Relaxed structures from a DFT study of the reaction O-H* + Si(OEt)4 → O-Si(OEt)3* + EtOH (first ligand exchange) on hydroxylated α-Al2O3(0001), with 15.3 bridging OH per nm²

They can include metastable forms and reference structures, such as a clean host or a free molecule. Learned potentials proposed many of the starting structures, and made any amorphous part.

A slab (Al49C6H35O87Si), relaxed in r2SCAN+rVV10 with the first 35 atoms held:
178
Lattice="12.5758 0 0 -6.2879 10.891 0 0 0 27.5" pbc="T T F"
Al 0.001 0 6
Al 8.085 1.556 6
Al 3.594 3.112 6
Al -0.897 4.668 6
Al 7.187 6.224 6
Al 2.696 7.78 6
Al -1.796 9.335 6
O 11.002 0.59 6.137
O 1.299 1.069 6.137
O 3.871 1.453 6.137
O 6.511 2.146 6.137
O 9.383 2.625 6.137
O -0.621 3.009 6.137
O 2.019 3.702 6.137
O 4.892 4.181 6.137
O 7.464 4.565 6.137
O -2.472 5.258 6.137
O 0.401 5.737 6.137
O 2.972 6.121 6.137
O 5.612 6.814 6.137
O -4.091 7.293 6.137
O -1.519 7.677 6.137
O 1.121 8.369 6.137
O 3.994 8.848 6.137
O 6.565 9.233 6.137
O -3.37 9.925 6.137
O -0.498 10.404 6.137
O 2.074 10.789 6.137
Al 5.391 1.038 7.002
Al 0.899 2.594 7.002
Al 8.984 4.149 7.002
Al 4.492 5.705 7.002
Al 0.001 7.261 7.002
Al -4.491 8.817 7.002
Al 3.594 10.373 7.002
Al 2.696 0.519 7.28
Al 10.78 2.075 7.281
Al 6.289 3.631 7.282
Al 1.797 5.187 7.282
Al -2.695 6.742 7.281
Al 5.39 8.299 7.282
Al 0.899 9.855 7.28
O 4.275 0.065 8.278
O 6.79 0.56 8.278
O 9.599 0.933 8.28
O -0.215 1.622 8.28
O 2.299 2.115 8.276
O 5.107 2.488 8.278
O 7.869 3.177 8.281
O 10.382 3.671 8.276
O 0.616 4.047 8.281
O 3.376 4.735 8.285
O 5.89 5.226 8.276
O 8.699 5.601 8.279
O -1.112 6.287 8.282
O 1.399 6.783 8.278
O 4.203 7.153 8.285
O 6.969 7.845 8.278
O -3.093 8.339 8.275
O -0.282 8.712 8.278
O 2.478 9.402 8.279
O 4.993 9.895 8.277
O -4.774 10.269 8.278
Al 3.596 3.109 9.149
Al -0.898 4.664 9.15
Al 7.184 6.221 9.148
Al -1.796 9.333 9.148
Al 0.002 0 9.151
Al 8.088 1.555 9.153
Al 2.691 7.783 9.15
Al 5.391 1.037 9.61
Al 0.897 2.595 9.61
Al 8.981 4.149 9.61
Al 4.482 5.707 9.619
Al 0 7.263 9.611
Al -4.495 8.819 9.609
Al 3.594 10.374 9.612
O 8.364 0.121 10.465
O 11.188 0.482 10.468
O 1.115 0.966 10.466
O 3.874 1.674 10.462
O 6.698 2.033 10.469
O 9.199 2.522 10.469
O -0.624 3.236 10.456
O 2.208 3.581 10.466
O 4.71 4.074 10.463
O 7.464 4.788 10.464
O -2.285 5.145 10.465
O 0.225 5.645 10.484
O 2.946 6.337 10.487
O 5.799 6.701 10.461
O 8.296 7.188 10.46
O -1.53 7.896 10.45
O 1.312 8.253 10.469
O 3.809 8.741 10.456
O 6.566 9.459 10.462
O -3.186 9.813 10.467
O -0.685 10.297 10.46
Al 2.699 0.517 11.382
Al 10.783 2.079 11.387
Al 6.294 3.629 11.387
Al 1.803 5.16 11.408
Al -2.703 6.74 11.372
Al 5.396 8.302 11.392
Al 0.9 9.853 11.384
Al 12.557 0.024 11.723
Al 8.065 1.573 11.728
Al 3.581 3.127 11.718
Al -0.911 4.693 11.72
Al 7.16 6.247 11.72
Al 2.691 7.796 11.717
Al -1.814 9.355 11.718
O 0.628 4.226 12.55
H -0.611 6.893 12.549
O 4.241 7.327 12.517
O -0.269 8.878 12.523
O 6.933 0.442 12.6
H 4.84 0.584 12.648
O 9.609 1.107 12.574
O -0.416 1.551 12.626
O 2.463 1.995 12.619
H 0.334 2.169 12.642
O 5.119 2.656 12.571
O 7.666 3.098 12.631
O -2.034 3.566 12.616
H 8.419 3.713 12.649
O 3.18 4.65 12.611
O 6.043 5.112 12.612
H 3.922 5.278 12.633
O 8.706 5.768 12.565
O -1.318 6.229 12.614
O 6.776 7.771 12.627
O -2.946 8.225 12.601
H 7.531 8.383 12.644
O 2.278 9.317 12.625
O 5.139 9.788 12.597
H 3.033 9.93 12.65
O -4.765 10.439 12.569
O -2.214 10.874 12.629
O 1.611 6.714 12.774
H 7.269 0.132 13.444
H 2.904 1.675 13.41
H -1.622 3.282 13.436
H 6.446 4.826 13.435
H -2.567 7.943 13.436
H 5.494 9.477 13.432
H 9.765 1.387 13.475
H 5.279 2.929 13.473
H 0.79 4.439 13.48
H 8.864 6.043 13.467
H 4.314 7.407 13.471
H -0.01 8.873 13.451
H -4.61 10.715 13.472
Si 1.582 6.783 14.373
O 1.06 5.344 14.976
H -1.273 6.949 15.028
O 3.049 7.131 15.012
O 0.548 7.931 14.957
H -1.652 9.454 14.958
H 2.414 3.07 15.136
H 3.885 9.666 15.058
H 3.553 4.384 15.423
H 5.23 8.581 15.474
C -0.678 7.639 15.638
C 4.293 9.016 15.834
C 2.727 3.823 15.861
C -1.416 8.935 15.891
C 1.568 4.746 16.168
C 3.305 7.921 16.171
H -2.352 8.737 16.418
H 2.37 8.352 16.542
H -0.811 9.604 16.506
H 0.74 4.194 16.62
H -0.455 7.131 16.583
H 4.515 9.616 16.719
H 3.066 3.324 16.772
H 1.872 5.524 16.878
H 3.711 7.261 16.945

A slab (Al49C6H35O87Si), relaxed in r2SCAN+rVV10 with the first 35 atoms held:
178
Lattice="12.5758 0 0 -6.2879 10.891 0 0 0 27.5" pbc="T T F"
Al 0.001 0 6
Al 8.085 1.556 6
Al 3.594 3.112 6
Al -0.897 4.668 6
Al 7.187 6.224 6
Al 2.696 7.78 6
Al -1.796 9.335 6
O 11.002 0.59 6.137
O 1.299 1.069 6.137
O 3.871 1.453 6.137
O 6.511 2.146 6.137
O 9.383 2.625 6.137
O -0.621 3.009 6.137
O 2.019 3.702 6.137
O 4.892 4.181 6.137
O 7.464 4.565 6.137
O -2.472 5.258 6.137
O 0.401 5.737 6.137
O 2.972 6.121 6.137
O 5.612 6.814 6.137
O -4.091 7.293 6.137
O -1.519 7.677 6.137
O 1.121 8.369 6.137
O 3.994 8.848 6.137
O 6.565 9.233 6.137
O -3.37 9.925 6.137
O -0.498 10.404 6.137
O 2.074 10.789 6.137
Al 5.391 1.038 7.002
Al 0.899 2.594 7.002
Al 8.984 4.149 7.002
Al 4.492 5.705 7.002
Al 0.001 7.261 7.002
Al -4.491 8.817 7.002
Al 3.594 10.373 7.002
Al 2.696 0.519 7.28
Al 10.78 2.075 7.281
Al 6.289 3.631 7.281
Al 1.797 5.187 7.281
Al -2.694 6.742 7.281
Al 5.391 8.299 7.282
Al 0.899 9.855 7.28
O 4.276 0.065 8.278
O 6.79 0.559 8.278
O 9.599 0.933 8.28
O -0.215 1.622 8.28
O 2.298 2.115 8.276
O 5.107 2.488 8.278
O 7.869 3.177 8.281
O 10.382 3.671 8.277
O 0.616 4.047 8.281
O 3.376 4.735 8.284
O 5.89 5.226 8.275
O 8.699 5.6 8.278
O -1.111 6.286 8.281
O 1.399 6.783 8.278
O 4.203 7.153 8.285
O 6.969 7.846 8.278
O -3.093 8.339 8.275
O -0.281 8.712 8.278
O 2.478 9.402 8.279
O 4.993 9.895 8.279
O -4.775 10.269 8.278
Al 3.596 3.109 9.148
Al 7.184 6.222 9.147
Al 2.69 7.782 9.15
Al -1.795 9.333 9.15
Al 0.002 0 9.152
Al 8.088 1.554 9.154
Al -0.897 4.665 9.151
Al 5.391 1.035 9.61
Al 0.897 2.594 9.61
Al 8.982 4.149 9.61
Al 4.483 5.708 9.617
Al 0 7.264 9.613
Al -4.493 8.819 9.608
Al 3.593 10.374 9.613
O -1.53 7.896 10.449
O 8.363 0.121 10.466
O 11.187 0.481 10.471
O 1.114 0.966 10.465
O 3.873 1.675 10.46
O 6.697 2.033 10.468
O 9.199 2.522 10.469
O -0.622 3.237 10.459
O 2.207 3.583 10.465
O 4.709 4.076 10.463
O 7.464 4.787 10.463
O -2.285 5.145 10.465
O 0.225 5.647 10.485
O 2.944 6.337 10.484
O 5.803 6.701 10.457
O 8.297 7.187 10.459
O 1.312 8.255 10.47
O 3.811 8.74 10.458
O 6.567 9.459 10.463
O -3.187 9.814 10.466
O -0.686 10.297 10.461
Al 2.699 0.515 11.383
Al 10.784 2.08 11.388
Al 6.293 3.629 11.383
Al 1.802 5.162 11.406
Al -2.701 6.741 11.373
Al 5.402 8.304 11.388
Al 0.897 9.853 11.389
Al 12.557 0.025 11.726
Al 8.065 1.573 11.728
Al 3.579 3.123 11.714
Al -0.912 4.696 11.723
Al 7.163 6.245 11.716
Al 2.692 7.798 11.715
Al -1.816 9.353 11.722
O 4.247 7.329 12.501
O -0.272 8.882 12.525
O 6.934 0.444 12.602
O 9.609 1.108 12.575
O -0.413 1.553 12.629
O 2.454 1.995 12.607
H 0.34 2.168 12.639
O 5.118 2.656 12.567
O 7.664 3.1 12.631
O -2.033 3.565 12.617
H 8.416 3.715 12.649
O 0.629 4.239 12.559
O 3.182 4.649 12.611
O 6.039 5.115 12.613
H 3.936 5.261 12.617
O 8.704 5.765 12.564
O -1.326 6.226 12.618
H -0.616 6.887 12.583
O 6.777 7.768 12.626
O -2.948 8.222 12.599
H 7.535 8.377 12.646
O 2.286 9.322 12.621
O 5.142 9.788 12.605
H 3.038 9.94 12.635
O -4.766 10.437 12.569
O -2.22 10.874 12.628
H 4.835 0.581 12.652
O 1.62 6.724 12.778
H 7.266 0.13 13.446
H 2.87 1.699 13.42
H -1.618 3.281 13.435
H 6.448 4.823 13.431
H 4.375 7.26 13.446
H -2.564 7.939 13.432
H 5.503 9.473 13.436
H 9.761 1.394 13.475
H 5.286 2.918 13.472
H 0.785 4.471 13.485
H 8.868 6.041 13.465
H -0.038 8.848 13.46
H -4.603 10.708 13.472
Si 1.65 6.785 14.38
H 3.408 9.09 14.848
O 0.639 7.975 14.91
H 3.155 3.628 15.04
O 1.118 5.364 15.004
O 3.122 7.049 15.057
H 5.636 7.928 15.091
H 1.621 2.76 15.159
H -1.769 6.923 15.293
H -1.902 8.701 15.325
C 3.563 8.303 15.592
C 2.322 3.395 15.706
C -1.56 7.822 15.879
C 5.025 8.179 15.963
C 1.644 4.675 16.139
C -0.073 7.92 16.144
H 5.39 9.121 16.379
H 2.962 8.551 16.474
H 2.69 2.85 16.578
H 2.35 5.321 16.67
H 0.263 7.063 16.739
H 5.168 7.394 16.708
H 0.163 8.83 16.705
H 0.801 4.463 16.806
H -2.118 7.773 16.816

A slab (Al49C6H35O87Si), relaxed in r2SCAN+rVV10 with the first 35 atoms held:
178
Lattice="12.5758 0 0 -6.2879 10.891 0 0 0 27.5" pbc="T T F"
Al 0.001 0 6
Al 8.085 1.556 6
Al 3.594 3.112 6
Al -0.897 4.668 6
Al 7.187 6.224 6
Al 2.696 7.78 6
Al -1.796 9.335 6
O 11.002 0.59 6.137
O 1.299 1.069 6.137
O 3.871 1.453 6.137
O 6.511 2.146 6.137
O 9.383 2.625 6.137
O -0.621 3.009 6.137
O 2.019 3.702 6.137
O 4.892 4.181 6.137
O 7.464 4.565 6.137
O -2.472 5.258 6.137
O 0.401 5.737 6.137
O 2.972 6.121 6.137
O 5.612 6.814 6.137
O -4.091 7.293 6.137
O -1.519 7.677 6.137
O 1.121 8.369 6.137
O 3.994 8.848 6.137
O 6.565 9.233 6.137
O -3.37 9.925 6.137
O -0.498 10.404 6.137
O 2.074 10.788 6.137
Al 5.39 1.038 7.002
Al 0.899 2.594 7.002
Al 8.984 4.149 7.002
Al 4.492 5.705 7.002
Al 0.001 7.261 7.002
Al -4.49 8.817 7.002
Al 3.594 10.373 7.002
Al 2.696 0.519 7.281
Al 10.78 2.075 7.28
Al 6.289 3.631 7.281
Al 1.797 5.188 7.281
Al -2.695 6.743 7.28
Al 5.39 8.299 7.282
Al 0.899 9.855 7.28
O 4.275 0.065 8.28
O 6.79 0.559 8.279
O 9.599 0.933 8.28
O -0.215 1.622 8.28
O 2.298 2.115 8.277
O 5.107 2.488 8.279
O 7.869 3.177 8.282
O 10.382 3.671 8.276
O 0.617 4.047 8.281
O 3.376 4.734 8.285
O 5.89 5.226 8.276
O 8.699 5.601 8.278
O -1.112 6.287 8.28
O 1.399 6.783 8.278
O 4.203 7.153 8.285
O 6.969 7.846 8.279
O -3.093 8.339 8.275
O -0.282 8.712 8.279
O 2.478 9.402 8.279
O 4.993 9.896 8.278
O -4.774 10.269 8.279
Al 3.596 3.11 9.149
Al -0.897 4.665 9.147
Al 7.184 6.222 9.148
Al -1.796 9.333 9.15
Al 0.002 0 9.153
Al 8.087 1.554 9.154
Al 2.691 7.783 9.15
Al 5.391 1.035 9.611
Al 0.898 2.594 9.611
Al 8.98 4.148 9.609
Al 4.483 5.707 9.618
Al 0 7.264 9.611
Al -4.494 8.82 9.61
Al 3.594 10.374 9.612
O 8.364 0.12 10.467
O 11.188 0.481 10.469
O 1.115 0.967 10.468
O 3.873 1.674 10.464
O 6.698 2.032 10.468
O 9.198 2.522 10.469
O -0.625 3.236 10.455
O 2.206 3.583 10.469
O 4.71 4.074 10.464
O 7.464 4.788 10.463
O -2.287 5.146 10.462
O 0.224 5.645 10.48
O 2.948 6.336 10.485
O 5.8 6.701 10.46
O 8.296 7.188 10.46
O -1.53 7.895 10.45
O 1.313 8.252 10.47
O 3.81 8.741 10.456
O 6.567 9.46 10.463
O -3.187 9.813 10.469
O -0.685 10.296 10.463
Al 2.699 0.517 11.387
Al 10.782 2.078 11.387
Al 6.296 3.629 11.385
Al 1.801 5.164 11.408
Al -2.704 6.741 11.371
Al 5.398 8.302 11.393
Al 0.901 9.851 11.388
Al 12.556 0.024 11.726
Al 8.065 1.571 11.729
Al 3.583 3.125 11.717
Al -0.916 4.692 11.713
Al 7.161 6.247 11.719
Al 2.694 7.795 11.716
Al -1.814 9.354 11.722
O 4.245 7.326 12.514
O -0.269 8.878 12.525
O 6.934 0.441 12.602
O 9.61 1.107 12.575
O -0.415 1.554 12.626
O 2.459 2.001 12.62
H 0.335 2.172 12.629
O 5.122 2.653 12.568
O 7.666 3.098 12.631
O -2.037 3.567 12.614
O 0.621 4.229 12.552
O 3.185 4.65 12.614
O 6.042 5.111 12.609
H 3.928 5.278 12.628
O 8.706 5.768 12.564
O -1.317 6.227 12.613
H -0.61 6.89 12.55
O 6.777 7.77 12.627
O -2.945 8.223 12.604
H 7.534 8.381 12.644
O 2.278 9.314 12.626
O 5.14 9.788 12.602
O -4.765 10.442 12.572
O -2.217 10.874 12.631
H 4.837 0.583 12.652
H 8.419 3.712 12.65
H 3.034 9.925 12.657
O 1.621 6.701 12.763
H 7.267 0.129 13.446
H 2.878 1.696 13.429
H -1.627 3.286 13.437
H 6.44 4.829 13.436
H -2.564 7.938 13.437
H 5.496 9.473 13.436
H 9.766 1.385 13.477
H 5.298 2.915 13.471
H 0.738 4.49 13.477
H 8.863 6.042 13.467
H 4.307 7.413 13.468
H -0.018 8.835 13.454
H -4.609 10.708 13.477
Si 1.598 6.735 14.368
H 0.914 2.633 14.938
H 2.869 4.173 14.926
O 0.506 7.826 14.937
O 1.134 5.293 15.014
O 3.061 7.144 14.976
H -1.696 9.322 15.03
H -1.294 6.82 15.072
H 3.934 9.649 15.167
C 2.035 4.344 15.611
H 5.245 8.519 15.566
C -0.686 7.512 15.665
C 1.277 3.064 15.873
C 4.308 8.956 15.923
C -1.428 8.799 15.952
C 3.289 7.868 16.181
H 1.93 2.334 16.357
H 0.423 3.25 16.528
H 2.424 4.768 16.543
H 2.349 8.302 16.539
H -2.346 8.588 16.506
H -0.417 7.001 16.595
H -0.811 9.47 16.552
H 4.517 9.51 16.84
H 3.654 7.168 16.941

A slab (Al49C6H35O87Si), relaxed in r2SCAN+rVV10 with the first 35 atoms held:
178
Lattice="12.5758 0 0 -6.2879 10.891 0 0 0 27.5" pbc="T T F"
Al 0.001 0 6
Al 8.085 1.556 6
Al 3.594 3.112 6
Al -0.897 4.668 6
Al 7.187 6.224 6
Al 2.696 7.78 6
Al -1.796 9.335 6
O 11.002 0.59 6.137
O 1.299 1.069 6.137
O 3.871 1.453 6.137
O 6.511 2.146 6.137
O 9.383 2.625 6.137
O -0.621 3.009 6.137
O 2.019 3.702 6.137
O 4.892 4.181 6.137
O 7.464 4.565 6.137
O -2.472 5.258 6.137
O 0.401 5.737 6.137
O 2.972 6.121 6.137
O 5.612 6.814 6.137
O -4.091 7.293 6.137
O -1.519 7.677 6.137
O 1.121 8.369 6.137
O 3.994 8.848 6.137
O 6.565 9.233 6.137
O -3.37 9.925 6.137
O -0.498 10.404 6.137
O 2.074 10.789 6.137
Al 5.391 1.038 7.002
Al 0.899 2.594 7.002
Al 8.984 4.149 7.002
Al 4.492 5.705 7.002
Al 0.001 7.261 7.002
Al -4.491 8.817 7.002
Al 3.594 10.373 7.002
Al 2.696 0.518 7.282
Al 10.78 2.074 7.281
Al 6.29 3.63 7.279
Al 1.798 5.187 7.282
Al -2.695 6.743 7.279
Al 5.39 8.299 7.282
Al 0.9 9.854 7.28
O 4.276 0.066 8.28
O 6.789 0.559 8.277
O 9.598 0.933 8.278
O -0.215 1.623 8.283
O 2.296 2.121 8.289
O 5.109 2.489 8.279
O 7.869 3.176 8.279
O 10.383 3.67 8.278
O 0.618 4.043 8.285
O 3.374 4.728 8.282
O 5.886 5.222 8.279
O 8.697 5.599 8.275
O -1.115 6.289 8.277
O 1.4 6.78 8.279
O 4.202 7.151 8.279
O 6.972 7.846 8.275
O -3.09 8.339 8.275
O -0.283 8.712 8.276
O 2.479 9.401 8.276
O 4.993 9.895 8.277
O -4.774 10.27 8.278
Al 3.602 3.111 9.149
Al -0.899 4.668 9.143
Al 7.183 6.224 9.147
Al -1.794 9.334 9.148
Al 8.087 1.553 9.151
Al 2.695 7.781 9.153
Al -6.286 10.89 9.156
Al 5.392 1.037 9.613
Al 0.897 2.594 9.619
Al 8.974 4.149 9.609
Al 4.489 5.704 9.615
Al 0.002 7.265 9.607
Al -4.495 8.818 9.609
Al 3.592 10.369 9.611
O 5.802 6.713 10.446
O 8.363 0.122 10.462
O 11.184 0.475 10.47
O 1.109 0.962 10.467
O 3.864 1.674 10.457
O 6.695 2.037 10.467
O 9.197 2.521 10.466
O -0.62 3.231 10.474
O 2.194 3.607 10.518
O 4.682 4.07 10.477
O 7.459 4.789 10.458
O -2.293 5.144 10.461
O 0.201 5.629 10.456
O 2.969 6.309 10.479
O 8.309 7.187 10.454
O -1.514 7.9 10.461
O 1.314 8.252 10.457
O 3.806 8.734 10.455
O 6.564 9.457 10.46
O -3.182 9.809 10.464
O -0.677 10.298 10.466
Al 2.693 0.502 11.385
Al 10.776 2.066 11.387
Al 6.286 3.642 11.396
Al 1.758 5.197 11.391
Al -2.691 6.746 11.381
Al 5.392 8.295 11.399
Al 0.916 9.843 11.382
Al 12.549 0.003 11.733
Al 8.059 1.582 11.722
Al 3.578 3.107 11.717
Al -0.945 4.682 11.707
Al 7.187 6.252 11.713
Al 2.708 7.778 11.726
Al -1.807 9.354 11.719
O 6.009 5.153 12.519
O 6.95 0.435 12.617
O 9.6 1.104 12.573
O -0.418 1.536 12.632
O 2.435 1.969 12.577
H 0.35 2.131 12.62
O 5.121 2.642 12.559
O 7.647 3.1 12.63
O -2.049 3.549 12.615
O 0.581 4.265 12.632
O 8.719 5.761 12.556
O -1.317 6.213 12.619
H 4.502 6.43 12.603
O 1.554 6.659 12.565
H -0.569 6.835 12.618
O 4.239 7.363 12.606
O 6.79 7.77 12.608
O -2.933 8.223 12.605
H 7.534 8.393 12.63
O -0.268 8.874 12.572
O 2.288 9.308 12.615
O 5.118 9.772 12.59
H 3.054 9.907 12.646
O -4.768 10.416 12.561
O -2.217 10.867 12.628
H 4.815 0.601 12.653
H 8.38 3.737 12.671
O 3.181 4.552 12.807
H 7.372 0.144 13.429
H 2.782 1.744 13.445
H -1.62 3.262 13.425
H -2.537 7.929 13.429
H 5.389 9.4 13.432
H 9.756 1.385 13.474
H 5.361 2.836 13.465
H 0.572 4.765 13.453
H 5.979 4.997 13.468
H 8.86 6.016 13.468
H 1.802 6.486 13.484
H -0.122 9.171 13.47
H -4.589 10.644 13.472
Si 3.277 4.511 14.404
H 0.84 2.691 14.609
H 2.023 8.402 14.833
O 4.838 4.645 14.892
O 2.366 5.74 15.005
O 2.795 3.125 15.13
H 6.824 2.931 15.227
C 1.462 2.769 15.504
H 1.957 0.677 15.596
H 5.327 2.087 15.68
H 3.856 6.993 15.707
C 1.931 7.953 15.825
C 2.818 6.736 15.937
C 6.041 2.856 15.986
H 0.888 7.682 16.002
H 1.047 3.554 16.147
C 1.505 1.445 16.229
C 5.338 4.186 16.155
H 0.496 1.122 16.49
H 6.029 4.952 16.515
H 2.225 8.696 16.57
H 6.496 2.544 16.928
H 4.518 4.101 16.874
H 2.778 6.31 16.946
H 2.1 1.516 17.141
